Relaxed structures from a DFT study of an adlayer of tmeda on Ni/Si-terminated NiSi(010) (axes b < a < c)

They can include metastable forms and reference structures, such as a clean host or a free molecule. Learned potentials proposed many of the starting structures, and made any amorphous part.

A slab (C18H48N6Ni60Si60), relaxed in rev-vdW-DF2 with the first 48 atoms held:
192
Lattice="15.2252 0 0 -4.7476 11.3801 0 0 0 27.5" pbc="T T F"
Ni 6.304 1.151 6
Ni 13.917 1.151 6
Ni 0.941 2.584 6
Ni 8.554 2.584 6
Si 3.21 2.788 6
Si 10.822 2.788 6
Si -1.292 3.429 6
Si 6.32 3.429 6
Ni 2.184 4.944 6
Ni 9.797 4.944 6
Ni 4.434 6.378 6
Ni 12.046 6.378 6
Si -0.91 6.582 6
Si 6.702 6.582 6
Si 2.2 7.222 6
Si 9.813 7.222 6
Ni -1.936 8.738 6
Ni 5.677 8.738 6
Ni 0.314 10.171 6
Ni 7.926 10.171 6
Si 2.582 10.375 6
Si 10.195 10.375 6
Si -1.92 11.015 6
Si 5.693 11.015 6
Si 4.785 0.365 7.682
Si 12.397 0.365 7.682
Si 0.283 1.005 7.682
Si 7.895 1.005 7.682
Ni 2.552 1.209 7.682
Ni 10.164 1.209 7.682
Ni 4.801 2.643 7.682
Ni 12.414 2.643 7.682
Si 0.665 4.158 7.682
Si 8.277 4.158 7.682
Si 3.775 4.798 7.682
Si 11.388 4.798 7.682
Ni -1.569 5.003 7.682
Ni 6.044 5.003 7.682
Ni 0.681 6.436 7.682
Ni 8.294 6.436 7.682
Si 4.157 7.952 7.682
Si 11.77 7.952 7.682
Si -0.345 8.592 7.682
Si 7.268 8.592 7.682
Ni 1.924 8.796 7.682
Ni 9.537 8.796 7.682
Ni -3.439 10.229 7.682
Ni 4.174 10.229 7.682
Si 10.679 2.915 9.174
Si -1.144 3.289 9.179
Si -1.066 6.72 9.172
Si 2.347 7.053 9.181
Si 2.446 10.511 9.181
Si 5.824 10.869 9.19
Ni 8.447 2.624 9.348
Ni 13.999 1.046 9.406
Ni 6.21 1.209 9.381
Ni 1.013 2.494 9.396
Si 3.286 2.701 9.419
Si 6.228 3.482 9.422
Ni 9.689 5.008 9.401
Ni 4.501 6.276 9.404
Si 6.782 6.482 9.45
Ni 11.916 6.457 9.406
Ni 5.728 8.611 9.391
Ni -2.048 8.81 9.411
Ni 8.002 10.073 9.404
Ni 0.199 10.243 9.397
Si -2.018 11.09 9.439
Ni 2.268 4.806 9.481
Si 9.696 7.294 9.45
Si 10.287 10.296 9.462
Ni 1.942 8.769 10.531
Ni 10.171 1.192 10.59
Ni 12.391 2.662 10.591
Ni -1.557 4.986 10.565
Ni 0.641 6.423 10.589
Ni 4.143 10.216 10.609
Si 12.296 0.411 10.877
Si 7.946 0.919 10.895
Si 11.431 4.714 10.873
Si -0.296 8.501 10.868
Si 0.531 4.14 10.987
Si 4.046 7.931 10.993
Si 4.867 0.366 11.224
Si 8.347 4.102 11.187
Si 11.801 7.969 11.236
Si 7.223 8.637 11.201
Ni 2.597 1.148 11.285
Si 0.296 1.232 11.295
Ni 4.724 2.676 11.256
Ni 6.099 4.898 11.252
Ni 8.204 6.429 11.33
Ni 9.527 8.724 11.315
Ni -3.493 10.283 11.333
Si 3.836 5.165 11.389
Si 2.727 3.19 12.406
Ni 13.522 1.449 12.48
Ni 8.874 2.236 12.528
Si 13.59 3.821 12.543
Ni 1.79 5.299 12.511
Ni 12.348 6.058 12.454
Si 1.821 7.639 12.501
Ni 5.323 9.046 12.515
Ni 0.648 9.812 12.467
Si 10.206 -0.001 12.577
Ni 6.58 0.824 12.619
Si 11.181 2.567 12.594
Ni 10.036 4.611 12.577
Si -0.569 6.391 12.586
Si 6.228 6.848 12.613
Ni -1.688 8.458 12.594
Si 2.979 10.158 12.613
Ni 7.587 10.382 12.582
Si 9.791 10.697 12.56
Si 6.622 3.061 12.651
Si 10.092 6.865 12.719
Si -1.571 10.704 12.731
Ni 0.497 2.923 12.927
Ni 3.945 6.839 13.028
H 0.754 0.386 14.458
H 2.938 1.948 14.522
H 5.136 1.02 14.717
H 7.906 9.066 14.694
H 10.346 9.181 14.719
H 13.767 1.345 14.923
H 6.024 5.034 14.895
H 8.014 6.445 14.949
N 10.033 7.107 14.913
H 0.575 10.621 14.872
N -1.427 11.31 14.879
H 9.242 5.161 14.983
H 11.541 5.617 14.983
N 0.403 2.357 15.059
H 3.551 4.714 15.145
H 12.142 7.288 15.066
H 6.853 11.016 15.126
C 4.751 0.116 15.216
C 1.101 1.063 15.262
C 2.615 1.185 15.25
H 13.658 3.088 15.315
H 7.488 3.288 15.334
H 1.771 6.45 15.265
N 3.866 6.778 15.25
H 2.265 8.163 15.266
H -1.343 9.262 15.343
C 8.989 6.162 15.369
C 11.344 6.613 15.404
C 9.857 8.499 15.438
H 4.531 8.763 15.437
H -2.982 9.961 15.391
C 14.228 2.166 15.493
H 5.823 7.557 15.495
H 2.011 3.625 15.605
C -1.931 10.145 15.638
H 0.397 4.349 15.715
C 2.501 7.167 15.666
C 8.43 8.977 15.668
C 4.1 5.413 15.797
C 4.798 7.768 15.821
C 0.975 3.43 15.891
C 5.549 4.954 15.889
H 0.766 0.623 16.225
H 2.984 1.499 16.245
C 7.131 10.93 16.188
H 4.856 0.236 16.311
C 7.039 3.133 16.326
N 5.643 3.554 16.317
H 7.859 8.25 16.288
N 8.438 10.293 16.308
H 10.409 8.556 16.391
H 8.943 6.132 16.472
H 11.324 6.564 16.509
H 11.918 0.562 16.618
H 14.204 1.912 16.574
H 7.105 2.059 16.556
H 6.116 5.606 16.597
H -1.823 10.323 16.724
H 6.332 10.361 16.717
H 3.647 5.379 16.809
H 2.433 7.188 16.774
H 4.748 7.769 16.93
H 0.926 3.167 16.97
H 7.639 3.69 17.085
C 5.052 3.32 17.627
H 3.965 3.476 17.613
C 8.829 10.231 17.709
H 9.852 9.845 17.826
H 5.24 2.278 17.924
H 8.805 11.243 18.137
H 8.145 9.587 18.311
H 5.488 3.981 18.415

A slab (C24H64N8Ni60Si60), relaxed in rev-vdW-DF2 with the first 48 atoms held:
216
Lattice="15.2252 0 0 -4.7476 11.3801 0 0 0 27.5" pbc="T T F"
Ni 6.304 1.151 6
Ni 13.917 1.151 6
Ni 0.941 2.584 6
Ni 8.554 2.584 6
Si 3.21 2.788 6
Si 10.822 2.788 6
Si -1.292 3.429 6
Si 6.32 3.429 6
Ni 2.184 4.944 6
Ni 9.797 4.944 6
Ni 4.434 6.378 6
Ni 12.046 6.378 6
Si -0.91 6.582 6
Si 6.702 6.582 6
Si 2.2 7.222 6
Si 9.813 7.222 6
Ni -1.936 8.738 6
Ni 5.677 8.738 6
Ni 0.314 10.171 6
Ni 7.926 10.171 6
Si 2.582 10.375 6
Si 10.195 10.375 6
Si -1.92 11.015 6
Si 5.693 11.015 6
Si 4.785 0.365 7.682
Si 12.397 0.365 7.682
Si 0.283 1.005 7.682
Si 7.895 1.005 7.682
Ni 2.552 1.209 7.682
Ni 10.164 1.209 7.682
Ni 4.801 2.643 7.682
Ni 12.414 2.643 7.682
Si 0.665 4.158 7.682
Si 8.277 4.158 7.682
Si 3.775 4.798 7.682
Si 11.388 4.798 7.682
Ni -1.569 5.003 7.682
Ni 6.044 5.003 7.682
Ni 0.681 6.436 7.682
Ni 8.294 6.436 7.682
Si 4.157 7.952 7.682
Si 11.77 7.952 7.682
Si -0.345 8.592 7.682
Si 7.268 8.592 7.682
Ni 1.924 8.796 7.682
Ni 9.537 8.796 7.682
Ni -3.439 10.229 7.682
Ni 4.174 10.229 7.682
Ni 13.904 1.152 9.346
Ni 8.547 2.576 9.34
Si 10.82 2.807 9.347
Ni 4.441 6.38 9.347
Si -0.949 6.577 9.332
Ni -1.944 8.737 9.33
Si 10.158 10.342 9.335
Si -1.898 11.025 9.343
Si 5.659 10.97 9.345
Ni 6.301 1.13 9.389
Ni 0.941 2.592 9.382
Si 3.217 2.781 9.372
Si -1.317 3.434 9.363
Si 6.304 3.398 9.35
Ni 2.192 4.95 9.359
Ni 9.783 4.944 9.373
Ni 12.021 6.366 9.383
Si 6.725 6.573 9.372
Si 2.225 7.246 9.357
Si 9.782 7.219 9.382
Ni 5.673 8.711 9.384
Ni 7.909 10.144 9.358
Ni 0.324 10.171 9.373
Si 2.595 10.345 9.386
Ni 0.681 6.465 10.949
Ni -3.435 10.22 10.939
Si 4.755 0.386 11.041
Si 12.374 0.401 10.97
Si 0.323 0.963 10.955
Si 7.92 0.995 11.032
Ni 10.164 1.197 10.96
Si 0.611 4.22 10.979
Si 8.261 4.163 11.024
Si 3.798 4.804 11.02
Ni 6.053 4.984 10.995
Si 11.768 7.967 11.02
Si -0.325 8.579 10.996
Ni 2.573 1.204 11.072
Ni 4.767 2.669 11.124
Ni 12.387 2.67 11.059
Si 11.381 4.768 11.057
Ni -1.572 5.002 11.089
Ni 8.279 6.439 11.125
Si 4.142 7.94 11.063
Si 7.298 8.558 11.053
Ni 9.568 8.739 11.136
Ni 1.955 8.775 11.116
Ni 4.129 10.236 11.147
Ni 0.864 2.58 12.445
Ni 6.287 1.129 12.53
Ni 13.916 1.147 12.458
Ni 2.129 4.89 12.511
Ni 12.052 6.365 12.53
Ni -1.944 8.693 12.537
Ni 5.67 8.703 12.544
Ni 0.26 10.141 12.542
Ni 7.952 10.189 12.495
Ni 8.51 2.561 12.554
Ni 9.774 4.859 12.589
Ni 4.353 6.323 12.595
Si 10.191 10.515 12.569
Si -1.898 10.923 12.634
Si 5.85 10.978 12.571
Si 10.748 2.746 12.685
Si 3.101 2.844 12.726
Si -1.252 3.399 12.701
Si 6.399 3.42 12.689
Si 6.586 6.591 12.686
Si -0.886 6.683 12.652
Si 2.187 7.125 12.707
Si 9.921 7.117 12.766
Si 2.49 10.444 12.777
H 8.266 9.29 14.628
H 9.546 0.104 14.74
H 12.686 5.623 14.65
H 4.864 9.117 14.655
H 1.188 1.962 14.786
H 9.392 4.713 14.828
H 0.207 9.321 14.761
H 10.578 9.617 14.807
H 2.251 0.56 14.934
H 4.454 0.731 14.855
H 7.988 0.961 14.888
H 14.099 1.705 14.94
N 13.637 3.755 14.854
H 11.581 4.226 14.851
N 3.085 10.235 14.914
H 12.373 2.105 14.979
N 3.251 2.423 15.021
H -0.195 5.333 14.962
H 7.517 7.72 14.98
N 9.637 7.722 14.981
H 11.687 8.23 14.97
H 5.364 2.228 15.137
H 0.502 3.708 15.092
H 2.467 4.381 15.084
H 4.922 4.652 15.073
H 3.437 8.131 15.082
C 8.568 0.098 15.245
C 12.53 4.666 15.182
H 7.949 5.656 15.202
C 2.075 1.577 15.315
C 8.348 8.382 15.251
C 10.734 8.655 15.318
C 3.943 9.086 15.267
C 4.457 1.677 15.417
C 13.357 2.39 15.389
C -0.341 4.331 15.396
H 1.361 8.136 15.381
C 8.923 5.353 15.624
C 0.872 9.105 15.619
H 1.366 11.197 15.609
H 12.451 0.022 15.705
C 3.09 3.732 15.726
H 5.757 6.676 15.689
H 10.866 6.284 15.847
H -1.749 9.321 15.838
C 1.873 10.241 15.786
H 8.556 2.687 15.918
H 7.06 3.645 15.869
C 9.805 6.559 15.894
C 4.388 4.462 16.023
H -1.382 7.599 16.138
H 8.724 0.159 16.339
H 12.508 4.863 16.269
H 8.285 8.655 16.321
H 4.219 9.165 16.335
H 1.891 1.543 16.406
H 10.76 8.824 16.412
H 4.457 1.464 16.504
C 7.922 3.387 16.499
H -0.393 4.411 16.496
C -1.305 8.626 16.566
H 2.545 3.537 16.667
H 5.047 3.833 16.663
N 4.161 5.751 16.679
C 5.426 6.479 16.721
C 12.451 0.015 16.805
N 8.659 4.593 16.848
N 0.064 9.025 16.841
H 2.236 10.254 16.832
C 13.319 2.265 16.918
H 9.602 6.928 16.919
H 10.502 3.504 17.035
H 6.88 10.744 17.137
H 5.287 7.44 17.237
H 8.665 10.942 17.151
N 12.257 1.355 17.337
H 14.312 1.927 17.304
H 6.23 5.917 17.25
H 7.572 2.877 17.412
H 13.114 3.24 17.388
H 0.72 7.095 17.493
H -1.894 8.659 17.497
C 9.853 4.212 17.596
C 0.68 8.157 17.831
H 10.443 5.094 17.882
H 2.621 5.155 18.005
C 3.627 5.598 18.025
H 1.712 8.479 18.036
H 9.538 3.707 18.523
H 3.545 6.587 18.497
H 4.278 4.96 18.671
C 12.138 1.331 18.785
H 0.115 8.202 18.775
H 11.296 0.686 19.076
H 11.943 2.347 19.162
H 13.057 0.946 19.285

A slab (C24H64N8Ni60Si60), relaxed in rev-vdW-DF2 with the first 48 atoms held:
216
Lattice="15.2252 0 0 -4.7476 11.3801 0 0 0 27.5" pbc="T T F"
Ni 6.304 1.151 6
Ni 13.917 1.151 6
Ni 0.941 2.584 6
Ni 8.554 2.584 6
Si 3.21 2.788 6
Si 10.822 2.788 6
Si -1.292 3.429 6
Si 6.32 3.429 6
Ni 2.184 4.944 6
Ni 9.797 4.944 6
Ni 4.434 6.378 6
Ni 12.046 6.378 6
Si -0.91 6.582 6
Si 6.702 6.582 6
Si 2.2 7.222 6
Si 9.813 7.222 6
Ni -1.936 8.738 6
Ni 5.677 8.738 6
Ni 0.314 10.171 6
Ni 7.926 10.171 6
Si 2.582 10.375 6
Si 10.195 10.375 6
Si -1.92 11.015 6
Si 5.693 11.015 6
Si 4.785 0.365 7.682
Si 12.397 0.365 7.682
Si 0.283 1.005 7.682
Si 7.895 1.005 7.682
Ni 2.552 1.209 7.682
Ni 10.164 1.209 7.682
Ni 4.801 2.643 7.682
Ni 12.414 2.643 7.682
Si 0.665 4.158 7.682
Si 8.277 4.158 7.682
Si 3.775 4.798 7.682
Si 11.388 4.798 7.682
Ni -1.569 5.003 7.682
Ni 6.044 5.003 7.682
Ni 0.681 6.436 7.682
Ni 8.294 6.436 7.682
Si 4.157 7.952 7.682
Si 11.77 7.952 7.682
Si -0.345 8.592 7.682
Si 7.268 8.592 7.682
Ni 1.924 8.796 7.682
Ni 9.537 8.796 7.682
Ni -3.439 10.229 7.682
Ni 4.174 10.229 7.682
Ni 8.553 2.576 9.331
Si 10.829 2.8 9.347
Si 6.3 3.393 9.345
Si -0.945 6.573 9.336
Ni -1.944 8.736 9.322
Si 10.162 10.347 9.336
Si -1.901 11.025 9.341
Si 5.672 10.969 9.337
Ni 6.3 1.128 9.394
Ni 13.902 1.147 9.351
Ni 0.938 2.585 9.388
Si 3.212 2.782 9.371
Si -1.312 3.428 9.365
Ni 2.186 4.949 9.358
Ni 9.789 4.945 9.375
Ni 4.435 6.384 9.351
Ni 12.024 6.37 9.391
Si 6.72 6.59 9.367
Si 2.217 7.244 9.364
Si 9.781 7.224 9.384
Ni 5.671 8.715 9.384
Ni 7.913 10.143 9.35
Ni 0.319 10.17 9.377
Si 2.591 10.341 9.385
Ni -3.43 10.23 10.939
Si 4.726 0.394 11.033
Si 12.379 0.376 10.987
Si 0.311 0.942 10.969
Si 7.941 0.993 11.014
Ni 10.179 1.187 10.95
Si 0.624 4.203 10.995
Si 8.246 4.171 10.997
Si 3.786 4.804 11.019
Si 11.41 4.751 11.03
Ni 6.044 4.995 10.971
Ni 0.669 6.456 10.968
Si 11.767 7.985 11.019
Si -0.34 8.578 10.998
Ni 2.565 1.202 11.068
Ni 4.759 2.679 11.127
Ni 12.401 2.651 11.066
Ni -1.556 4.987 11.106
Ni 8.268 6.453 11.121
Si 4.138 7.949 11.068
Si 7.301 8.588 11.064
Ni 1.944 8.772 11.122
Ni 9.569 8.766 11.125
Ni 4.149 10.238 11.127
Ni 6.289 1.147 12.477
Ni 13.921 1.113 12.478
Ni 0.883 2.554 12.46
Ni 8.519 2.567 12.536
Ni 2.133 4.878 12.527
Ni 9.784 4.852 12.514
Ni 12.035 6.356 12.502
Ni 0.22 10.157 12.518
Ni 7.969 10.198 12.535
Ni 4.339 6.329 12.586
Si -0.926 6.696 12.646
Ni -1.956 8.718 12.55
Ni 5.672 8.721 12.552
Si 5.845 11.01 12.641
Si 10.747 2.744 12.662
Si 3.114 2.831 12.743
Si -1.24 3.366 12.711
Si 6.425 3.439 12.654
Si 6.566 6.597 12.672
Si 2.157 7.118 12.728
Si 9.897 7.121 12.718
Si 2.477 10.46 12.704
Si 10.256 10.486 12.675
Si -1.972 10.961 12.715
H 5.484 1.695 14.655
H 12.207 5.118 14.687
H 8.592 9.337 14.737
H 4.852 9.408 14.725
H 13.234 1.623 14.778
H 0.472 4.382 14.827
H 8.389 5.7 14.777
H 9.029 0.385 14.871
H 4.136 0.531 14.855
N 3.578 2.545 14.938
N -1.523 3.661 14.876
N 9.536 7.447 14.869
H 7.478 7.945 14.871
H 3.558 8.18 14.873
H 1.309 8.826 14.881
N 2.888 10.183 14.859
H 5.083 4.003 15.012
H 3.425 4.634 14.953
H 10.99 8.973 14.979
H 0.823 10.524 15.002
H 7.343 0.891 15.119
H 1.905 1.274 15.063
H -0.306 1.976 15.123
H 11.6 3.472 15.071
H 10.117 5.446 15.094
H -0.766 5.614 15.116
H 11.636 7.32 15.124
C 4.556 1.482 15.211
C 8.431 8.362 15.227
C 3.895 9.166 15.22
C 12.39 4.205 15.28
C 8.082 0.12 15.368
C 13.895 2.268 15.386
C 4.066 3.867 15.422
C -0.47 4.583 15.358
C 9.249 6.067 15.362
C 10.806 7.979 15.416
C 1.547 9.783 15.374
H 1.59 2.992 15.462
H 12.043 0.235 15.617
C 2.299 2.168 15.571
H 8.869 3.538 15.589
H -0.82 8.756 15.574
H 4.868 6.297 15.668
H 4.767 1.395 16.292
H 8.397 8.511 16.322
H 4.048 9.156 16.314
H 12.375 4.444 16.358
H 8.247 0.082 16.459
H -0.336 4.494 16.451
H 10.752 8.07 16.515
H 2.447 1.942 16.642
C 11.923 0.325 16.707
C 8.675 3.526 16.672
C -0.81 8.675 16.671
H 7.573 3.583 16.826
C 4.774 6.338 16.765
H 10.872 0.1 16.942
C 13.629 2.032 16.873
C 4.099 4.025 16.945
C 8.973 5.93 16.863
H -0.44 7.657 16.944
C 1.4 9.655 16.892
H 3.748 6.698 17.018
H -1.848 8.767 17.022
H 9.046 2.566 17.063
H 7.893 6.115 17.068
H 5.5 7.078 17.136
H 14.329 1.232 17.223
N 12.246 1.668 17.171
H 1.86 8.7 17.247
H 7.816 10.931 17.195
H 3.076 4.274 17.323
N 9.384 4.613 17.348
N -0.007 9.732 17.277
H 4.397 3.08 17.43
N 5.06 5.041 17.362
H 9.546 6.677 17.438
H 1.923 10.477 17.408
H 13.879 2.931 17.46
C 11.977 1.796 18.593
C -0.138 9.718 18.725
H 10.929 1.53 18.797
C 9.206 4.528 18.788
C 5.095 5.136 18.811
H 12.138 2.837 18.914
H -1.196 9.836 19.002
H 9.56 3.552 19.147
H 8.142 4.643 19.098
H 5.856 5.869 19.117
H 12.623 1.132 19.215
H 5.361 4.16 19.245
H 4.116 5.452 19.242
H 0.234 8.77 19.18
H 0.431 10.552 19.162
H 9.794 5.315 19.286

A slab (C24H64N8Ni60Si60), relaxed in rev-vdW-DF2 with the first 48 atoms held:
216
Lattice="15.2252 0 0 -4.7476 11.3801 0 0 0 27.5" pbc="T T F"
Ni 6.304 1.151 6
Ni 13.917 1.151 6
Ni 0.941 2.584 6
Ni 8.554 2.584 6
Si 3.21 2.788 6
Si 10.822 2.788 6
Si -1.292 3.429 6
Si 6.32 3.429 6
Ni 2.184 4.944 6
Ni 9.797 4.944 6
Ni 4.434 6.378 6
Ni 12.046 6.378 6
Si -0.91 6.582 6
Si 6.702 6.582 6
Si 2.2 7.222 6
Si 9.813 7.222 6
Ni -1.936 8.738 6
Ni 5.677 8.738 6
Ni 0.314 10.171 6
Ni 7.926 10.171 6
Si 2.582 10.375 6
Si 10.195 10.375 6
Si -1.92 11.015 6
Si 5.693 11.015 6
Si 4.785 0.365 7.682
Si 12.397 0.365 7.682
Si 0.283 1.005 7.682
Si 7.895 1.005 7.682
Ni 2.552 1.209 7.682
Ni 10.164 1.209 7.682
Ni 4.801 2.643 7.682
Ni 12.414 2.643 7.682
Si 0.665 4.158 7.682
Si 8.277 4.158 7.682
Si 3.775 4.798 7.682
Si 11.388 4.798 7.682
Ni -1.569 5.003 7.682
Ni 6.044 5.003 7.682
Ni 0.681 6.436 7.682
Ni 8.294 6.436 7.682
Si 4.157 7.952 7.682
Si 11.77 7.952 7.682
Si -0.345 8.592 7.682
Si 7.268 8.592 7.682
Ni 1.924 8.796 7.682
Ni 9.537 8.796 7.682
Ni -3.439 10.229 7.682
Ni 4.174 10.229 7.682
Ni 8.547 2.58 9.341
Si 10.82 2.806 9.347
Ni 4.445 6.38 9.349
Si -0.953 6.576 9.328
Ni -1.947 8.735 9.326
Si 10.158 10.338 9.338
Si -1.902 11.023 9.341
Si 5.66 10.97 9.345
Ni 6.301 1.133 9.389
Ni 13.901 1.147 9.351
Ni 0.941 2.589 9.38
Si 3.216 2.782 9.369
Si -1.318 3.428 9.363
Si 6.304 3.402 9.353
Ni 2.193 4.948 9.358
Ni 9.783 4.945 9.373
Ni 12.018 6.365 9.385
Si 6.729 6.576 9.375
Si 2.232 7.242 9.351
Si 9.78 7.22 9.385
Ni 5.675 8.711 9.381
Ni 7.908 10.142 9.358
Ni 0.323 10.17 9.373
Si 2.596 10.348 9.385
Ni 0.682 6.46 10.936
Ni -3.435 10.217 10.944
Si 4.746 0.389 11.029
Si 12.358 0.39 10.976
Si 0.323 0.959 10.954
Si 7.926 0.99 11.025
Ni 10.165 1.195 10.958
Si 0.611 4.215 10.977
Si 8.265 4.171 11.027
Si 3.799 4.808 11.022
Ni 6.054 4.992 11
Si 11.773 7.967 11.025
Si -0.329 8.567 10.988
Ni 2.571 1.204 11.07
Ni 4.764 2.672 11.119
Ni 12.383 2.664 11.063
Si 11.382 4.765 11.056
Ni -1.571 4.995 11.086
Ni 8.277 6.447 11.138
Si 4.152 7.947 11.065
Si 7.29 8.568 11.062
Ni 9.566 8.737 11.139
Ni 1.953 8.772 11.099
Ni 4.137 10.239 11.146
Ni 0.867 2.574 12.443
Ni 6.284 1.123 12.505
Ni 13.913 1.137 12.451
Ni 8.51 2.559 12.546
Ni 2.125 4.894 12.507
Ni 12.065 6.361 12.525
Ni -1.933 8.688 12.545
Ni 0.251 10.137 12.518
Ni 7.94 10.192 12.508
Ni 9.781 4.858 12.596
Ni 4.35 6.33 12.598
Ni 5.667 8.722 12.562
Si 10.183 10.508 12.565
Si -1.895 10.921 12.636
Si 5.835 11.009 12.631
Si 10.747 2.738 12.689
Si 3.101 2.851 12.723
Si -1.254 3.386 12.693
Si 6.399 3.413 12.675
Si 6.58 6.609 12.695
Si -0.872 6.675 12.65
Si 2.184 7.13 12.694
Si 9.94 7.12 12.769
Si 2.477 10.422 12.755
H 8.324 9.314 14.645
H 9.189 0.31 14.73
H 12.746 5.607 14.65
H 4.596 0.851 14.824
H 1.26 1.861 14.812
N 13.641 3.71 14.836
H 9.416 4.739 14.81
H 4.846 9.352 14.802
H 10.629 9.639 14.811
H 14.045 1.648 14.909
H 11.603 4.243 14.85
H -0.119 5.223 14.932
N 2.923 10.212 14.905
H 2.411 0.535 15.003
H 7.542 0.941 14.987
H 12.329 2.095 14.968
N 3.295 2.457 15.03
H 7.571 7.742 14.972
N 9.694 7.742 14.983
H 0.747 8.239 14.966
H 3.525 8.165 15.01
H 11.749 8.264 14.984
H 5.414 2.39 15.141
H 0.498 3.566 15.065
H 2.45 4.394 15.061
H 4.921 4.691 15.083
H 0.873 10.639 15.056
C 12.566 4.653 15.179
H 7.988 5.7 15.202
C 8.246 0.148 15.275
C 2.171 1.551 15.35
C 8.402 8.398 15.256
C 10.789 8.678 15.323
C 3.881 9.161 15.303
C 4.543 1.779 15.408
C 13.325 2.351 15.367
C -0.31 4.232 15.371
C 8.96 5.379 15.615
H -1.256 7.532 15.608
C 1.623 10.091 15.646
H 12.365 0.003 15.699
C 3.083 3.768 15.718
H 5.791 6.71 15.722
H 10.918 6.286 15.825
H 8.51 2.728 15.859
H 7.042 3.731 15.879
C 9.861 6.572 15.887
C 1.067 8.696 15.917
C 4.36 4.532 16.024
H 12.555 4.843 16.267
H 8.333 8.657 16.329
H 8.439 0.175 16.363
H 1.989 1.537 16.441
H 1.822 8.016 16.369
H 10.809 8.85 16.417
H 4.027 9.2 16.399
H 4.559 1.539 16.49
C 7.913 3.433 16.476
H -0.354 4.316 16.471
N 4.107 5.845 16.617
H 1.757 10.619 16.606
H 2.531 3.568 16.654
H 5.006 3.936 16.709
C 5.382 6.547 16.732
C -0.983 7.677 16.664
N 8.691 4.611 16.831
N -0.108 8.832 16.787
C 7.631 11.378 16.799
C 13.302 2.225 16.897
H 9.672 6.934 16.919
H 10.505 3.468 16.981
H -0.501 6.741 17.037
H 6.796 10.747 17.142
H 8.585 10.906 17.136
H 5.23 7.525 17.211
N 12.222 1.344 17.329
H 14.291 1.86 17.271
H 6.133 5.982 17.331
H -1.9 7.841 17.252
H 7.575 2.912 17.387
H 13.129 3.205 17.371
C 9.885 4.189 17.557
H 10.502 5.053 17.841
H 2.443 5.343 17.823
C 3.458 5.753 17.917
C 0.254 9.036 18.181
H 3.369 6.761 18.349
H 0.882 9.93 18.302
H 9.57 3.686 18.485
H 4.03 5.119 18.637
H 0.809 8.165 18.603
C 12.117 1.326 18.778
H -0.657 9.183 18.78
H 11.263 0.702 19.08
H 11.951 2.347 19.154
H 13.032 0.92 19.27
